Relaxed structures from a DFT study of these cases:
- pyridine adsorbed on bare C54-TiSi2(001)
- the reaction pyridine → C5H4N* + H* (by C-H scission) on bare C54-TiSi2(001)

They can include metastable forms and reference structures, such as a clean host or a free molecule. Learned potentials proposed many of the starting structures, and made any amorphous part.

A slab (C5H5NSi64Ti32), relaxed in r2SCAN+rVV10 with the first 48 atoms held:
107
Lattice="12.5473 0 0 -1.763 12.492 0 0 0 25" pbc="T T F"
Si 4.962 0.254 6
Ti 2.242 0.781 6
Si 12.07 1.307 6
Si 9.447 1.816 6
Ti 6.727 2.342 6
Si 4.008 2.869 6
Si 1.384 3.377 6
Ti 11.212 3.904 6
Si 8.493 4.43 6
Si 5.869 4.939 6
Ti 3.15 5.465 6
Si 0.43 5.992 6
Si 10.354 6.5 6
Ti 7.634 7.027 6
Si 4.915 7.553 6
Si 2.292 8.062 6
Ti -0.428 8.588 6
Si 9.4 9.115 6
Si 6.776 9.623 6
Ti 4.057 10.15 6
Si 1.338 10.676 6
Si -1.286 11.184 6
Ti 8.542 11.711 6
Si 5.822 12.238 6
Ti 0 0 8.127
Si 9.828 0.527 8.127
Si 7.204 1.035 8.127
Ti 4.485 1.562 8.127
Si 1.765 2.088 8.127
Si 11.689 2.596 8.127
Ti 8.97 3.123 8.127
Si 6.25 3.65 8.127
Si 3.627 4.158 8.127
Ti 0.907 4.684 8.127
Si 10.735 5.211 8.127
Si 8.112 5.719 8.127
Ti 5.392 6.246 8.127
Si 2.673 6.773 8.127
Si 0.049 7.281 8.127
Ti 9.877 7.808 8.127
Si 7.158 8.334 8.127
Si 4.534 8.842 8.127
Ti 1.814 9.369 8.127
Si -0.905 9.896 8.127
Si 9.019 10.404 8.127
Ti 6.299 10.93 8.127
Si 3.58 11.457 8.127
Si 0.956 11.965 8.127
Ti 2.693 3.121 10.245
Ti -0.877 6.246 10.245
Ti 8.092 9.37 10.244
Ti 4.515 12.491 10.244
Si 3.539 0.579 10.286
Si 0.906 1.074 10.26
Ti 10.758 1.562 10.346
Si 8.059 2.056 10.264
Si 5.434 2.543 10.286
Si -0.041 3.701 10.288
Si 9.879 4.193 10.259
Ti 7.181 4.685 10.331
Si 4.491 5.177 10.26
Si 1.856 5.665 10.288
Si 8.92 6.825 10.284
Si 6.294 7.34 10.287
Ti 3.599 7.805 10.34
Si 0.911 8.298 10.26
Si 10.825 8.788 10.285
Si 5.363 9.924 10.332
Si 2.733 10.436 10.251
Ti 0.026 10.93 10.348
Si 9.875 11.429 10.258
Si 7.247 11.914 10.293
Si 11.298 0.042 12.393
Ti 8.598 0.743 12.391
Ti 0.369 2.397 12.386
Si 10.23 3.086 12.392
Si 7.716 3.187 12.393
Ti 5.029 3.854 12.389
Ti 9.326 5.509 12.384
Si 6.631 6.156 12.374
Si 4.103 6.268 12.386
Ti 1.438 6.973 12.381
Si 8.596 8.176 12.426
Si 3.061 9.321 12.358
Si 0.55 9.401 12.399
Ti 10.447 10.118 12.376
Si 7.672 10.582 12.448
Ti 2.181 11.754 12.377
Si -0.497 12.465 12.393
Si 5.835 1.2 12.451
Si 3.13 1.937 12.465
Si 2.29 4.293 12.471
Si -0.486 5.066 12.469
Si 11.237 7.421 12.47
Si 4.928 11.332 12.464
Ti 5.788 8.634 12.553
N 5.707 8.628 14.802
H 7.273 7.291 14.94
H 4.149 9.98 14.902
C 6.561 7.869 15.515
C 4.821 9.37 15.492
C 6.554 7.817 16.897
C 4.756 9.379 16.875
H 7.267 7.183 17.405
H 4.02 10.002 17.365
C 5.634 8.585 17.598
H 5.604 8.567 18.681

A slab (C5H5NSi64Ti32), relaxed in r2SCAN+rVV10 with the first 48 atoms held:
107
Lattice="12.5473 0 0 -1.763 12.492 0 0 0 25" pbc="T T F"
Si 4.962 0.254 6
Ti 2.242 0.781 6
Si 12.07 1.307 6
Si 9.447 1.816 6
Ti 6.727 2.342 6
Si 4.008 2.869 6
Si 1.384 3.377 6
Ti 11.212 3.904 6
Si 8.493 4.43 6
Si 5.869 4.939 6
Ti 3.15 5.465 6
Si 0.43 5.992 6
Si 10.354 6.5 6
Ti 7.634 7.027 6
Si 4.915 7.553 6
Si 2.292 8.062 6
Ti -0.428 8.588 6
Si 9.4 9.115 6
Si 6.776 9.623 6
Ti 4.057 10.15 6
Si 1.338 10.676 6
Si -1.286 11.184 6
Ti 8.542 11.711 6
Si 5.822 12.238 6
Ti 0 0 8.127
Si 9.828 0.527 8.127
Si 7.204 1.035 8.127
Ti 4.485 1.562 8.127
Si 1.765 2.088 8.127
Si 11.689 2.596 8.127
Ti 8.97 3.123 8.127
Si 6.25 3.65 8.127
Si 3.627 4.158 8.127
Ti 0.907 4.684 8.127
Si 10.735 5.211 8.127
Si 8.112 5.719 8.127
Ti 5.392 6.246 8.127
Si 2.673 6.773 8.127
Si 0.049 7.281 8.127
Ti 9.877 7.808 8.127
Si 7.158 8.334 8.127
Si 4.534 8.842 8.127
Ti 1.814 9.369 8.127
Si -0.905 9.896 8.127
Si 9.019 10.404 8.127
Ti 6.299 10.93 8.127
Si 3.58 11.457 8.127
Si 0.956 11.965 8.127
Ti 6.276 0.002 10.245
Ti 2.69 3.121 10.232
Si 4.464 5.208 10.248
Ti 11.653 6.239 10.241
Ti 8.095 9.372 10.246
Si 3.537 0.576 10.279
Si 0.902 1.073 10.256
Ti 10.756 1.563 10.335
Si 8.059 2.054 10.26
Si 5.427 2.556 10.288
Si -0.045 3.702 10.291
Si 9.869 4.192 10.257
Ti 7.167 4.687 10.338
Si 1.854 5.688 10.31
Si 8.922 6.823 10.288
Si 6.311 7.313 10.28
Si 0.893 8.293 10.289
Si 10.828 8.785 10.285
Si 5.356 9.923 10.312
Si 2.745 10.413 10.263
Ti 0.037 10.923 10.339
Si 9.882 11.428 10.256
Si 7.25 11.918 10.289
Ti 3.601 7.821 10.373
Si 11.268 0.043 12.379
Ti 8.568 0.727 12.391
Si 5.78 1.216 12.442
Si 3.175 1.918 12.435
Ti 0.391 2.395 12.386
Si 10.245 3.083 12.38
Si 7.704 3.177 12.38
Ti 4.996 3.906 12.373
Si 2.326 4.323 12.411
Ti 9.326 5.505 12.389
Si 6.578 6.14 12.391
Si 4.029 6.361 12.428
Si 11.232 7.457 12.439
Si 8.578 8.163 12.432
Si 0.617 9.454 12.402
Ti 10.443 10.116 12.378
Si 4.883 11.259 12.424
Ti 2.175 11.74 12.365
Si -0.511 12.443 12.371
Si -0.487 5.048 12.466
Ti 1.394 6.949 12.505
Ti 5.897 8.628 12.486
Si 3.139 9.304 12.506
Si 7.691 10.596 12.452
N 3.118 7.031 14.015
C 3.446 8.465 14.263
H 5.311 9.604 14.739
C 4.838 8.62 14.77
H 2.703 8.897 14.955
C 3.505 6.186 15.07
H 2.927 5.277 15.203
C 5.403 7.606 15.488
C 4.64 6.432 15.776
H 6.409 7.706 15.881
H 4.977 5.725 16.522

A slab (C5H5NSi64Ti32), relaxed in r2SCAN+rVV10 with the first 48 atoms held:
107
Lattice="12.5473 0 0 -1.763 12.492 0 0 0 25" pbc="T T F"
Si 4.962 0.254 6
Ti 2.242 0.781 6
Si 12.07 1.307 6
Si 9.447 1.816 6
Ti 6.727 2.342 6
Si 4.008 2.869 6
Si 1.384 3.377 6
Ti 11.212 3.904 6
Si 8.493 4.43 6
Si 5.869 4.939 6
Ti 3.15 5.465 6
Si 0.43 5.992 6
Si 10.354 6.5 6
Ti 7.634 7.027 6
Si 4.915 7.553 6
Si 2.292 8.062 6
Ti -0.428 8.588 6
Si 9.4 9.115 6
Si 6.776 9.623 6
Ti 4.057 10.15 6
Si 1.338 10.676 6
Si -1.286 11.184 6
Ti 8.542 11.711 6
Si 5.822 12.238 6
Ti 0 0 8.127
Si 9.828 0.527 8.127
Si 7.204 1.035 8.127
Ti 4.485 1.562 8.127
Si 1.765 2.088 8.127
Si 11.689 2.596 8.127
Ti 8.97 3.123 8.127
Si 6.25 3.65 8.127
Si 3.627 4.158 8.127
Ti 0.907 4.684 8.127
Si 10.735 5.211 8.127
Si 8.112 5.719 8.127
Ti 5.392 6.246 8.127
Si 2.673 6.773 8.127
Si 0.049 7.281 8.127
Ti 9.877 7.808 8.127
Si 7.158 8.334 8.127
Si 4.534 8.842 8.127
Ti 1.814 9.369 8.127
Si -0.905 9.896 8.127
Si 9.019 10.404 8.127
Ti 6.299 10.93 8.127
Si 3.58 11.457 8.127
Si 0.956 11.965 8.127
Ti 2.702 3.122 10.241
Si 9.885 4.196 10.25
Ti -0.877 6.243 10.247
Ti 8.086 9.365 10.243
Ti 4.517 12.491 10.246
Si 3.529 0.576 10.285
Si 0.902 1.093 10.29
Si 8.067 2.056 10.258
Si 5.431 2.541 10.284
Si -0.028 3.681 10.329
Ti 7.179 4.684 10.346
Si 4.482 5.186 10.257
Si 1.854 5.671 10.288
Si 8.932 6.824 10.288
Si 6.299 7.318 10.258
Ti 3.605 7.808 10.344
Si 0.905 8.301 10.263
Si 10.825 8.786 10.288
Si 5.35 9.946 10.286
Si 2.724 10.438 10.26
Ti 0.025 10.934 10.343
Si 9.893 11.414 10.254
Si 7.247 11.909 10.284
Ti 10.754 1.561 10.351
Ti 8.585 0.724 12.366
Si 3.216 1.922 12.425
Si 10.212 3.095 12.357
Si 7.7 3.153 12.401
Ti 5.057 3.875 12.372
Si 2.291 4.356 12.419
Ti 9.33 5.511 12.387
Si 6.661 6.218 12.391
Si 4.149 6.295 12.393
Ti 1.44 6.983 12.391
Ti 5.754 8.639 12.383
Si 3.069 9.327 12.392
Si 0.556 9.421 12.391
Ti 10.416 10.092 12.389
Ti 2.175 11.752 12.387
Si -0.537 12.425 12.392
Si 9.475 12.484 12.37
Si 5.84 1.17 12.471
Ti 0.408 2.399 12.536
Si -0.475 5.077 12.481
Si 11.235 7.435 12.459
Si 8.513 8.183 12.463
Si 7.664 10.528 12.474
Si 4.91 11.309 12.468
H 10.877 1.668 14.756
N 0.28 2.35 14.773
H 2.214 3.021 15.027
C 11.702 1.951 15.399
C 1.321 2.704 15.551
C 11.578 1.89 16.774
C 1.275 2.671 16.934
H 10.644 1.559 17.206
H 2.149 2.969 17.498
C 0.111 2.258 17.565
H 0.046 2.222 18.646

A slab (C5H5NSi64Ti32), relaxed in r2SCAN+rVV10 with the first 48 atoms held:
107
Lattice="12.5473 0 0 -1.763 12.492 0 0 0 25" pbc="T T F"
Si 4.962 0.254 6
Ti 2.242 0.781 6
Si 12.07 1.307 6
Si 9.447 1.816 6
Ti 6.727 2.342 6
Si 4.008 2.869 6
Si 1.384 3.377 6
Ti 11.212 3.904 6
Si 8.493 4.43 6
Si 5.869 4.939 6
Ti 3.15 5.465 6
Si 0.43 5.992 6
Si 10.354 6.5 6
Ti 7.634 7.027 6
Si 4.915 7.553 6
Si 2.292 8.062 6
Ti -0.428 8.588 6
Si 9.4 9.115 6
Si 6.776 9.623 6
Ti 4.057 10.15 6
Si 1.338 10.676 6
Si -1.286 11.184 6
Ti 8.542 11.711 6
Si 5.822 12.238 6
Ti 0 0 8.127
Si 9.828 0.527 8.127
Si 7.204 1.035 8.127
Ti 4.485 1.562 8.127
Si 1.765 2.088 8.127
Si 11.689 2.596 8.127
Ti 8.97 3.123 8.127
Si 6.25 3.65 8.127
Si 3.627 4.158 8.127
Ti 0.907 4.684 8.127
Si 10.735 5.211 8.127
Si 8.112 5.719 8.127
Ti 5.392 6.246 8.127
Si 2.673 6.773 8.127
Si 0.049 7.281 8.127
Ti 9.877 7.808 8.127
Si 7.158 8.334 8.127
Si 4.534 8.842 8.127
Ti 1.814 9.369 8.127
Si -0.905 9.896 8.127
Si 9.019 10.404 8.127
Ti 6.299 10.93 8.127
Si 3.58 11.457 8.127
Si 0.956 11.965 8.127
Ti 6.272 0.001 10.241
Si 0.909 1.068 10.246
Ti 2.686 3.111 10.231
Ti -0.854 6.237 10.233
Si 8.934 6.759 10.242
Si 3.54 0.574 10.296
Ti 10.743 1.568 10.348
Si 8.021 2.116 10.274
Si 5.421 2.556 10.274
Si -0.037 3.683 10.271
Si 9.899 4.189 10.251
Ti 7.173 4.702 10.342
Si 4.461 5.156 10.258
Si 1.838 5.656 10.281
Si 6.345 7.318 10.342
Ti 3.599 7.801 10.331
Si 0.935 8.31 10.254
Si 10.894 8.788 10.268
Ti 8.109 9.364 10.342
Si 5.335 9.939 10.311
Si 2.729 10.424 10.269
Ti 0.029 10.934 10.324
Si 9.882 11.439 10.259
Si 7.227 11.953 10.252
Si 9.122 8.1 12.349
Si 11.265 0.038 12.41
Ti 8.574 0.799 12.359
Si 5.844 1.216 12.412
Si 3.011 1.884 12.44
Ti 0.334 2.364 12.378
Si 10.216 3.093 12.391
Si 7.69 3.282 12.418
Ti 4.875 3.76 12.405
Si -0.417 4.992 12.412
Ti 9.447 5.559 12.362
Si 6.257 5.914 12.386
Si 3.892 6.188 12.403
Ti 1.432 6.989 12.366
Si 3.096 9.313 12.378
Si 0.576 9.429 12.395
Ti 10.52 10.185 12.361
Si 7.486 10.758 12.398
Ti 2.192 11.757 12.401
Si -0.501 12.446 12.368
Si 2.202 4.252 12.467
Si 11.402 7.402 12.475
Ti 5.859 8.664 12.533
Si 4.967 11.316 12.476
N 6.833 7.018 13.677
C 8.264 7.182 13.868
C 8.635 8.623 14.214
C 7.45 9.524 14.342
H 8.701 6.424 14.545
C 5.917 7.646 14.557
H 7.682 10.485 14.799
C 6.21 8.963 14.85
H 5.095 7.075 14.969
H 9.404 8.717 14.979
H 5.544 9.552 15.469

A slab (C5H5NSi64Ti32), relaxed in r2SCAN+rVV10 with the first 48 atoms held:
107
Lattice="12.5473 0 0 -1.763 12.492 0 0 0 25" pbc="T T F"
Si 4.962 0.254 6
Ti 2.242 0.781 6
Si 12.07 1.307 6
Si 9.447 1.816 6
Ti 6.727 2.342 6
Si 4.008 2.869 6
Si 1.384 3.377 6
Ti 11.212 3.904 6
Si 8.493 4.43 6
Si 5.869 4.939 6
Ti 3.15 5.465 6
Si 0.43 5.992 6
Si 10.354 6.5 6
Ti 7.634 7.027 6
Si 4.915 7.553 6
Si 2.292 8.062 6
Ti -0.428 8.588 6
Si 9.4 9.115 6
Si 6.776 9.623 6
Ti 4.057 10.15 6
Si 1.338 10.676 6
Si -1.286 11.184 6
Ti 8.542 11.711 6
Si 5.822 12.238 6
Ti 0 0 8.127
Si 9.828 0.527 8.127
Si 7.204 1.035 8.127
Ti 4.485 1.562 8.127
Si 1.765 2.088 8.127
Si 11.689 2.596 8.127
Ti 8.97 3.123 8.127
Si 6.25 3.65 8.127
Si 3.627 4.158 8.127
Ti 0.907 4.684 8.127
Si 10.735 5.211 8.127
Si 8.112 5.719 8.127
Ti 5.392 6.246 8.127
Si 2.673 6.773 8.127
Si 0.049 7.281 8.127
Ti 9.877 7.808 8.127
Si 7.158 8.334 8.127
Si 4.534 8.842 8.127
Ti 1.814 9.369 8.127
Si -0.905 9.896 8.127
Si 9.019 10.404 8.127
Ti 6.299 10.93 8.127
Si 3.58 11.457 8.127
Si 0.956 11.965 8.127
Si 8.053 2.068 10.246
Ti 2.687 3.118 10.239
Ti -0.87 6.254 10.244
Ti 8.092 9.373 10.231
Ti 4.507 12.485 10.235
Si 3.533 0.578 10.289
Si 0.896 1.076 10.259
Ti 10.742 1.576 10.347
Si 5.439 2.541 10.294
Si -0.053 3.707 10.295
Si 9.882 4.207 10.296
Si 4.468 5.174 10.277
Si 1.864 5.662 10.285
Si 8.927 6.805 10.317
Si 6.324 7.299 10.255
Si 0.917 8.302 10.257
Si 10.828 8.793 10.289
Si 5.358 9.938 10.281
Si 2.72 10.441 10.256
Ti 0.027 10.931 10.339
Si 9.879 11.423 10.256
Si 7.243 11.92 10.279
Ti 7.17 4.689 10.372
Ti 3.619 7.793 10.356
Si 11.295 0.055 12.373
Ti 8.599 0.747 12.365
Si 5.904 1.185 12.448
Ti 0.362 2.392 12.393
Si 10.131 3.05 12.409
Si 7.593 3.147 12.447
Ti 5.018 3.835 12.414
Si 2.299 4.336 12.447
Si -0.436 5.035 12.437
Si 4.199 6.296 12.427
Ti 1.467 6.985 12.379
Si 11.239 7.479 12.442
Si 8.466 8.18 12.416
Ti 5.768 8.616 12.374
Si 3.08 9.33 12.379
Si 0.56 9.41 12.382
Ti 10.398 10.106 12.387
Si 7.619 10.563 12.442
Si 4.991 11.29 12.44
Ti 2.199 11.765 12.384
Si -0.489 12.461 12.382
Si 3.105 1.942 12.467
Ti 9.383 5.523 12.522
Si 6.717 6.195 12.491
N 7.48 5.419 13.978
C 6.991 4.048 14.186
H 5.885 4.064 14.419
C 8.505 5.901 14.783
H 8.634 6.976 14.811
C 7.697 3.264 15.196
H 7.286 2.287 15.426
C 9.273 5.053 15.538
C 8.858 3.701 15.747
H 10.108 5.466 16.089
H 9.428 3.062 16.41

A slab (C5H5NSi64Ti32), relaxed in r2SCAN+rVV10 with the first 48 atoms held:
107
Lattice="12.5473 0 0 -1.763 12.492 0 0 0 25" pbc="T T F"
Si 4.962 0.254 6
Ti 2.242 0.781 6
Si 12.07 1.307 6
Si 9.447 1.816 6
Ti 6.727 2.342 6
Si 4.008 2.869 6
Si 1.384 3.377 6
Ti 11.212 3.904 6
Si 8.493 4.43 6
Si 5.869 4.939 6
Ti 3.15 5.465 6
Si 0.43 5.992 6
Si 10.354 6.5 6
Ti 7.634 7.027 6
Si 4.915 7.553 6
Si 2.292 8.062 6
Ti -0.428 8.588 6
Si 9.4 9.115 6
Si 6.776 9.623 6
Ti 4.057 10.15 6
Si 1.338 10.676 6
Si -1.286 11.184 6
Ti 8.542 11.711 6
Si 5.822 12.238 6
Ti 0 0 8.127
Si 9.828 0.527 8.127
Si 7.204 1.035 8.127
Ti 4.485 1.562 8.127
Si 1.765 2.088 8.127
Si 11.689 2.596 8.127
Ti 8.97 3.123 8.127
Si 6.25 3.65 8.127
Si 3.627 4.158 8.127
Ti 0.907 4.684 8.127
Si 10.735 5.211 8.127
Si 8.112 5.719 8.127
Ti 5.392 6.246 8.127
Si 2.673 6.773 8.127
Si 0.049 7.281 8.127
Ti 9.877 7.808 8.127
Si 7.158 8.334 8.127
Si 4.534 8.842 8.127
Ti 1.814 9.369 8.127
Si -0.905 9.896 8.127
Si 9.019 10.404 8.127
Ti 6.299 10.93 8.127
Si 3.58 11.457 8.127
Si 0.956 11.965 8.127
Si 3.552 0.53 10.247
Ti 11.654 6.256 10.234
Ti 8.083 9.369 10.244
Ti 4.541 12.466 10.222
Si 0.928 1.052 10.284
Ti 10.761 1.557 10.334
Si 8.073 2.05 10.262
Si 5.443 2.515 10.298
Si -0.044 3.687 10.314
Si 9.877 4.179 10.263
Ti 7.182 4.677 10.34
Si 4.47 5.207 10.27
Si 1.822 5.72 10.265
Si 8.927 6.824 10.291
Si 6.306 7.317 10.258
Ti 3.596 7.813 10.321
Si 0.871 8.347 10.252
Si 10.814 8.813 10.289
Si 5.364 9.917 10.281
Si 2.745 10.421 10.251
Ti 0.025 10.93 10.309
Si 9.869 11.42 10.259
Si 7.259 11.912 10.287
Ti 2.692 3.135 10.403
Si 11.296 0.065 12.374
Ti 8.613 0.736 12.391
Si 5.915 1.112 12.442
Si 3.446 1.767 12.431
Si 10.264 3.078 12.388
Si 7.729 3.166 12.389
Ti 5.023 3.89 12.37
Si -0.404 5.058 12.407
Ti 9.343 5.505 12.388
Si 6.637 6.182 12.376
Si 4.089 6.333 12.429
Ti 1.379 7.054 12.351
Si 11.188 7.474 12.408
Si 8.515 8.173 12.448
Ti 5.781 8.621 12.403
Si 3.089 9.274 12.372
Si 0.564 9.524 12.378
Ti 10.386 10.111 12.409
Si 4.985 11.244 12.412
Ti 2.269 11.747 12.372
Si -0.472 12.363 12.391
Ti 0.414 2.332 12.468
Si 7.663 10.569 12.455
Si 2.279 4.61 12.589
H 3.986 2.801 13.603
N 1.089 2.94 14.419
C 1.964 3.987 14.37
H 3.165 5.355 15.495
H 0.05 1.573 15.571
C 0.737 2.412 15.608
C 2.471 4.524 15.554
C 1.213 2.908 16.803
C 2.093 3.992 16.775
H 0.9 2.458 17.735
H 2.481 4.405 17.699
